Relaxed structures: C2/c Nb2O5(100) on R-3 CaPtF6(01-12)

1 cell of Nb2O5(100) on 1 of CaPtF6(01-12), with [010] along [2-1-10]; the film is strained by +4.2% and +4.1% in the plane and −2.8% along its normal. The learned potential PET-MAD placed the film on the substrate, for up to three pairs of terminations. DFT then relaxed up to 6 Å on each side of the interface, with the rest of the substrate held and the rest of the film rigid, and the same atoms of each slab alone.

The interface (5 Ca, 30 F, 12 Nb, 30 O and 5 Pt atoms), relaxed in r2SCAN+rVV10:
82
Lattice="5.0675 0 0 0 5.7775 0 0 0 50.4" pbc="T T F"
F 3.464 0.218 6.933
F 1.065 0.809 8.001
F 1.885 3.914 7.95
Pt 2.625 5.602 8.597
Ca 0.141 2.684 8.725
F 3.348 1.51 9.24
F 4.182 4.605 9.179
F 1.783 5.184 10.336
F 0.885 2.327 10.759
F 4.359 0.303 11.831
F 3.521 2.965 11.791
Pt 0 1.999 12.458
Ca 2.534 4.888 12.458
F 1.564 1.044 13.117
F 0.708 3.704 13.076
F 4.212 1.666 14.175
F 3.389 4.555 14.525
F 1.825 2.516 15.623
F 0.97 5.176 15.582
Ca 0 1.333 16.242
Pt 2.534 4.221 16.242
F 3.242 0.149 16.86
F 4.098 3.267 16.901
F 1.678 3.888 17.959
F 0.856 1 18.309
F 3.504 1.621 19.367
F 4.359 4.739 19.407
Pt 0 0.661 20.016
Ca 2.546 3.546 20
F 0.678 2.395 20.575
F 1.558 5.462 20.612
F 4.275 0.319 21.753
F 3.136 3.627 22.225
F 1.714 1.176 22.731
F 0.668 3.702 23.291
Pt 2.293 2.729 23.702
Ca 5.035 5.702 23.963
F 3.912 1.79 24.09
F 2.886 4.354 24.71
F 1.412 1.621 25.061
O 4.711 5.771 26.292
O 4.53 2.927 26.546
Nb 0.769 1.798 27.143
Nb 3.433 4.647 27.118
O 2.135 0.161 27.217
O 2.055 3.1 27.241
O 0.221 1.566 28.944
O 4.015 4.516 28.912
O 2.399 2.565 30.255
O 1.875 5.444 30.268
Nb 3.4 3.991 30.649
Nb 0.877 1.094 30.664
O 4.353 0.216 31.401
O 4.993 3.113 31.395
O 1.824 1.362 32.485
O 2.47 4.251 32.487
Nb 3.408 0.489 33.235
Nb 0.883 3.378 33.233
O 4.421 1.901 33.629
O 4.941 4.792 33.625
O 1.554 2.827 34.942
O 2.739 5.713 34.943
O 4.94 0.853 36.257
O 4.421 3.742 36.258
Nb 0.885 2.265 36.648
Nb 3.406 5.153 36.649
O 2.472 1.388 37.397
O 1.821 4.281 37.396
O 5.003 2.523 38.479
O 4.358 5.411 38.477
Nb 3.4 1.659 39.218
Nb 0.892 4.548 39.217
O 1.879 0.198 39.62
O 2.412 3.087 39.618
O 4.001 1.175 40.967
O 0.286 4.062 40.964
Nb 3.501 1.079 42.78
Nb 0.777 3.968 42.78
O 2.143 5.605 42.845
O 2.131 2.712 42.852
O 4.604 2.773 43.44
O 4.736 5.661 43.45

The strained slab of C2/c Nb2O5(100) alone (12 Nb and 30 O atoms), relaxed in r2SCAN+rVV10:
42
Lattice="5.0675 0 0 0 5.7775 0 0 0 30.24" pbc="T T F"
O 4.64 2.868 6.621
O 4.752 5.757 6.62
O 2.166 0.03 7.243
O 2.159 2.919 7.242
Nb 0.801 1.668 7.282
Nb 3.525 4.557 7.282
O 0.297 1.576 9.101
O 4.031 4.466 9.101
O 2.429 2.548 10.448
O 1.901 5.436 10.448
Nb 0.905 1.089 10.84
Nb 3.424 3.979 10.84
O 4.377 0.214 11.578
O 5.019 3.101 11.579
O 1.844 1.352 12.668
O 2.489 4.242 12.669
Nb 3.427 0.48 13.418
Nb 0.903 3.369 13.416
O 4.441 1.891 13.811
O 4.961 4.783 13.808
O 1.573 2.817 15.124
O 2.759 5.703 15.126
O 4.96 0.844 16.44
O 4.44 3.732 16.441
Nb 0.904 2.256 16.83
Nb 3.426 5.144 16.832
O 2.491 1.379 17.58
O 1.84 4.271 17.578
O 5.023 2.514 18.662
O 4.378 5.402 18.66
Nb 3.42 1.65 19.401
Nb 0.912 4.539 19.4
O 1.899 0.189 19.803
O 2.431 3.077 19.801
O 4.02 1.165 21.15
O 0.305 4.053 21.147
Nb 3.52 1.07 22.963
O 2.15 2.703 23.035
Nb 0.797 3.959 22.962
O 2.162 5.596 23.027
O 4.624 2.764 23.622
O 4.756 5.652 23.633
